Relaxed structures: P63/mmc Mg(0001) on P-3m1 La2O3(0001)

19 cells of Mg(0001) on 12 of La2O3(0001), with [8-1-70] along [1-100]; the film is strained by −0.7% and −0.7% in the plane and +0.5% along its normal. The learned potential PET-MAD placed the film on the substrate, for up to three pairs of terminations. DFT then relaxed up to 6 Å on each side of the interface, with the rest of the substrate held and the rest of the film rigid, and the same atoms of each slab alone.

The interface (La72Mg95O108), relaxed in r2SCAN+rVV10:
275
Lattice="0 13.5935 0 -11.7723 -6.7967 0 0 0 43.2" pbc="T T F"
O -9.812 -1.136 6.83
O -5.888 -1.136 6.83
O -7.849 2.262 6.83
O -3.925 2.262 6.83
O -0.001 2.262 6.83
O -9.812 5.66 6.83
O -5.888 5.66 6.83
O -1.963 5.66 6.83
O -7.849 9.059 6.83
O -3.925 9.059 6.83
O -0.001 9.059 6.83
O -1.963 12.457 6.83
La -7.851 -2.271 7.458
La -9.813 1.127 7.458
La -5.889 1.127 7.458
La -1.965 1.127 7.458
La -7.851 4.525 7.458
La -3.927 4.525 7.458
La -0.003 4.525 7.458
La -9.813 7.924 7.458
La -5.889 7.924 7.458
La -1.965 7.924 7.458
La -3.927 11.322 7.458
La -0.003 11.322 7.458
O -11.77 -6.79 8.993
O -9.808 -3.392 8.993
O -5.883 -3.392 8.993
O -11.77 0.007 8.993
O -7.846 0.007 8.993
O -3.922 0.007 8.993
O -9.808 3.405 8.993
O -5.883 3.405 8.993
O -1.959 3.405 8.993
O -7.846 6.803 8.993
O -3.922 6.803 8.993
O -1.959 10.202 8.993
La -7.851 -4.533 10.487
La -9.813 -1.135 10.487
La -5.889 -1.135 10.487
La -1.965 -1.135 10.487
La -7.851 2.263 10.487
La -3.927 2.263 10.487
La -0.003 2.263 10.487
La -9.813 5.662 10.487
La -5.889 5.662 10.487
La -1.965 5.662 10.487
La -3.927 9.06 10.487
La -0.003 9.06 10.487
O -9.808 -5.663 11.16
O -11.77 -2.265 11.16
O -7.846 -2.265 11.16
O -3.922 -2.265 11.16
O -9.808 1.134 11.16
O -5.884 1.134 11.16
O -1.96 1.134 11.16
O -11.77 4.532 11.16
O -7.846 4.532 11.16
O -3.922 4.532 11.16
O -5.884 7.93 11.16
O -1.96 7.931 11.16
O -7.848 -4.531 12.926
O -9.81 -1.133 12.926
O -5.886 -1.133 12.926
O -1.962 -1.133 12.926
O -7.848 2.266 12.926
O -3.924 2.266 12.926
O 0 2.266 12.926
O -9.81 5.664 12.926
O -5.886 5.664 12.926
O -1.962 5.664 12.926
O -3.924 9.062 12.926
O 0 9.062 12.926
La -9.81 -5.664 13.584
La -7.848 -2.266 13.584
La -3.924 -2.266 13.584
La -9.81 1.133 13.584
La -5.886 1.133 13.584
La -1.962 1.133 13.584
La -7.848 4.531 13.584
La -3.924 4.531 13.584
La 0 4.531 13.584
La -5.886 7.929 13.584
La -1.962 7.929 13.584
La 0 11.328 13.584
O -9.81 -3.398 15.075
O -5.886 -3.398 15.075
O -7.848 0 15.075
O -3.924 0 15.075
O 0 0 15.075
O -9.81 3.398 15.075
O -5.886 3.398 15.075
O -1.962 3.398 15.075
O -7.848 6.797 15.075
O -3.924 6.797 15.075
O 0 6.797 15.075
O -1.962 10.195 15.075
La -7.848 -4.531 16.565
La -9.81 -1.133 16.565
La -5.886 -1.133 16.565
La -1.962 -1.133 16.565
La -7.848 2.266 16.565
La -3.924 2.266 16.565
La 0 2.266 16.565
La -9.81 5.664 16.565
La -5.886 5.664 16.565
La -1.962 5.664 16.565
La -3.924 9.062 16.565
La 0 9.062 16.565
O -9.81 -5.664 17.224
O -7.848 -2.266 17.224
O -3.924 -2.266 17.224
O -9.81 1.133 17.224
O -5.886 1.133 17.224
O -1.962 1.133 17.224
O -7.848 4.531 17.224
O -3.924 4.531 17.224
O 0 4.531 17.224
O -5.886 7.929 17.224
O -1.962 7.929 17.224
O 0 11.328 17.224
O -7.817 -4.486 18.943
O -0.021 2.3 18.95
O -9.819 -1.139 18.992
O -3.892 2.231 18.969
O -7.806 2.309 19.025
O -3.95 9.031 18.986
O -0.06 9.104 19.028
O -5.857 -1.13 19.055
O -9.801 5.613 19.094
O -5.895 5.634 19.08
O -2.005 5.672 19.055
O -1.953 12.428 19.11
La -9.799 -5.641 19.644
La -7.854 -2.262 19.611
La -9.818 1.166 19.642
La -0.013 4.531 19.612
La -1.925 1.136 19.677
La -5.875 1.16 19.66
La -3.941 4.451 19.695
La -5.925 7.925 19.685
La -1.973 7.951 19.67
La -3.925 11.253 19.701
La -11.75 4.544 19.798
La -7.85 4.542 19.782
O -11.638 -6.509 21.103
O -9.811 -3.377 21.102
O -7.9 0.047 21.149
O -9.821 3.087 21.139
O -1.905 3.386 21.121
O -7.913 7.141 21.104
O -5.933 -3.385 21.154
O -5.598 3.144 21.242
O -0.003 6.837 21.157
O -2.266 9.964 21.285
O -3.917 0.01 21.384
O -4.017 6.698 21.425
O -7.776 4.662 22.437
La -11.746 -4.51 22.536
La -9.842 -1.111 22.504
La -5.981 -1.129 22.53
La -1.957 5.582 22.544
O -0.058 11.408 22.484
La -7.83 -4.486 22.558
La -7.949 2.306 22.643
La -9.812 5.79 22.746
La -0.002 9.047 22.69
La -4.037 2.129 22.841
La -2.076 -1.123 22.894
La -5.755 5.697 22.938
La -3.851 9.028 22.89
O -11.726 -2.254 23.302
O -7.934 -2.205 23.303
O -9.776 -5.522 23.402
O -9.863 1.034 23.414
O -1.829 1.15 23.439
O -4.141 -2.227 23.488
O -6.14 1.027 23.466
O -3.735 4.37 23.504
O -1.863 7.731 23.452
O -5.929 8.049 23.483
Mg -9.672 -5.101 25.409
Mg -11.569 -2.347 25.359
Mg -8.076 -2.196 25.363
Mg -10.004 0.655 25.442
Mg -6.745 0.776 25.446
Mg -1.538 7.183 25.442
Mg -4.809 -1.95 25.491
Mg -1.224 1.397 25.458
Mg -3.03 4.106 25.494
Mg -6.237 8.705 25.502
Mg -8.914 3.436 26.017
Mg -5.92 3.653 26.189
Mg -10.86 5.855 26.188
Mg -7.703 6.16 26.172
Mg -0.188 9.842 26.154
Mg -3.998 1.075 26.318
Mg -4.485 6.503 26.334
Mg -3.24 9.339 26.39
Mg -2.041 12.2 26.373
Mg -11.217 -4.213 28.221
Mg -9.954 -1.389 28.183
Mg -6.847 -1.024 28.247
Mg -1.319 5.097 28.246
Mg -8.107 -3.887 28.25
Mg -8.72 1.466 28.43
Mg -0.033 7.882 28.483
Mg -2.487 2.245 28.568
Mg -9.357 6.926 28.639
Mg -6.237 7.258 28.646
Mg -5.065 10.081 28.578
Mg -3.802 -0.701 28.703
Mg -0.672 -0.221 28.708
Mg -5.673 1.824 28.661
Mg -10.566 4.017 28.671
Mg -7.499 4.378 28.686
Mg -4.371 4.665 28.653
Mg -3.097 7.556 28.745
Mg -1.867 10.429 28.772
Mg -9.54 -4.943 31.193
Mg -11.399 -2.439 31.193
Mg -8.301 -2.082 31.193
Mg -5.203 -1.724 31.193
Mg -10.159 0.423 31.193
Mg -7.061 0.78 31.193
Mg -3.963 1.138 31.193
Mg -0.865 1.496 31.193
Mg -8.92 3.284 31.193
Mg -5.822 3.642 31.193
Mg -2.724 4 31.193
Mg -10.779 5.788 31.193
Mg -7.681 6.146 31.193
Mg -4.583 6.504 31.193
Mg -1.485 6.862 31.193
Mg -6.442 9.008 31.193
Mg -3.344 9.366 31.193
Mg -0.246 9.723 31.193
Mg -2.105 12.227 31.193
Mg -11.191 -4.229 33.799
Mg -8.093 -3.872 33.799
Mg -9.952 -1.368 33.799
Mg -6.854 -1.01 33.799
Mg -3.756 -0.652 33.799
Mg -0.658 -0.294 33.799
Mg -8.713 1.494 33.799
Mg -5.615 1.852 33.799
Mg -2.517 2.21 33.799
Mg -10.572 3.998 33.799
Mg -7.474 4.356 33.799
Mg -4.376 4.714 33.799
Mg -1.278 5.071 33.799
Mg -9.332 6.86 33.799
Mg -6.235 7.218 33.799
Mg -3.136 7.575 33.799
Mg -0.038 7.933 33.799
Mg -4.995 10.079 33.799
Mg -1.897 10.437 33.799
Mg -9.54 -4.944 36.425
Mg -11.399 -2.44 36.425
Mg -8.301 -2.082 36.425
Mg -5.203 -1.724 36.425
Mg -10.16 0.422 36.425
Mg -7.062 0.78 36.425
Mg -3.964 1.138 36.425
Mg -0.866 1.495 36.425
Mg -8.92 3.284 36.425
Mg -5.822 3.642 36.425
Mg -2.724 3.999 36.425
Mg -10.779 5.788 36.425
Mg -7.681 6.146 36.425
Mg -4.583 6.504 36.425
Mg -1.485 6.861 36.425
Mg -6.442 9.008 36.425
Mg -3.344 9.365 36.425
Mg -0.246 9.723 36.425
Mg -2.105 12.227 36.425

The strained slab of P63/mmc Mg(0001) alone (Mg95), relaxed in r2SCAN+rVV10:
95
Lattice="0 13.5935 0 -11.7723 -6.7967 0 0 0 24" pbc="T T F"
Mg -9.559 -4.947 6.774
Mg -11.418 -2.441 6.774
Mg -8.32 -2.082 6.774
Mg -5.221 -1.726 6.774
Mg -10.178 0.419 6.774
Mg -7.081 0.778 6.776
Mg -3.982 1.135 6.775
Mg -0.886 1.494 6.775
Mg -8.941 3.283 6.772
Mg -5.844 3.64 6.774
Mg -2.744 3.996 6.775
Mg -10.797 5.785 6.773
Mg -7.702 6.144 6.775
Mg -4.602 6.501 6.772
Mg -1.504 6.858 6.775
Mg -6.459 9.007 6.771
Mg -3.364 9.364 6.773
Mg -0.263 9.72 6.775
Mg -2.123 12.225 6.772
Mg -11.207 -4.23 9.397
Mg -8.112 -3.873 9.396
Mg -9.968 -1.367 9.399
Mg -6.871 -1.009 9.399
Mg -3.773 -0.653 9.396
Mg -0.675 -0.296 9.396
Mg -8.73 1.492 9.398
Mg -5.632 1.851 9.398
Mg -2.534 2.209 9.402
Mg -10.588 3.997 9.398
Mg -7.49 4.354 9.4
Mg -4.394 4.713 9.397
Mg -1.296 5.07 9.398
Mg -9.351 6.857 9.401
Mg -6.253 7.218 9.397
Mg -3.155 7.574 9.398
Mg -0.056 7.931 9.399
Mg -5.015 10.08 9.399
Mg -1.916 10.435 9.397
Mg -9.559 -4.947 11.997
Mg -11.417 -2.443 11.997
Mg -8.319 -2.085 11.997
Mg -5.221 -1.727 11.997
Mg -10.178 0.419 11.997
Mg -7.08 0.777 11.997
Mg -3.982 1.135 11.997
Mg -0.884 1.492 11.997
Mg -8.939 3.281 11.997
Mg -5.841 3.639 11.997
Mg -2.743 3.996 11.997
Mg -10.798 5.785 11.997
Mg -7.7 6.143 11.997
Mg -4.602 6.5 11.997
Mg -1.504 6.858 11.997
Mg -6.461 9.004 11.997
Mg -3.363 9.362 11.997
Mg -0.265 9.72 11.997
Mg -2.123 12.224 11.997
Mg -11.21 -4.233 14.603
Mg -8.112 -3.875 14.603
Mg -9.971 -1.371 14.603
Mg -6.873 -1.013 14.603
Mg -3.775 -0.656 14.603
Mg -0.677 -0.298 14.603
Mg -8.732 1.491 14.603
Mg -5.634 1.848 14.603
Mg -2.536 2.206 14.603
Mg -10.591 3.995 14.603
Mg -7.493 4.353 14.603
Mg -4.395 4.71 14.603
Mg -1.297 5.068 14.603
Mg -9.351 6.857 14.603
Mg -6.253 7.214 14.603
Mg -3.155 7.572 14.603
Mg -0.057 7.93 14.603
Mg -5.014 10.076 14.603
Mg -1.916 10.434 14.603
Mg -9.559 -4.947 17.23
Mg -11.418 -2.443 17.23
Mg -8.32 -2.085 17.23
Mg -5.222 -1.728 17.23
Mg -10.178 0.419 17.23
Mg -7.08 0.776 17.23
Mg -3.983 1.134 17.23
Mg -0.885 1.492 17.23
Mg -8.939 3.281 17.23
Mg -5.841 3.638 17.23
Mg -2.743 3.996 17.23
Mg -10.798 5.785 17.23
Mg -7.7 6.142 17.23
Mg -4.602 6.5 17.23
Mg -1.504 6.858 17.23
Mg -6.461 9.004 17.23
Mg -3.363 9.362 17.23
Mg -0.265 9.72 17.23
Mg -2.124 12.224 17.23
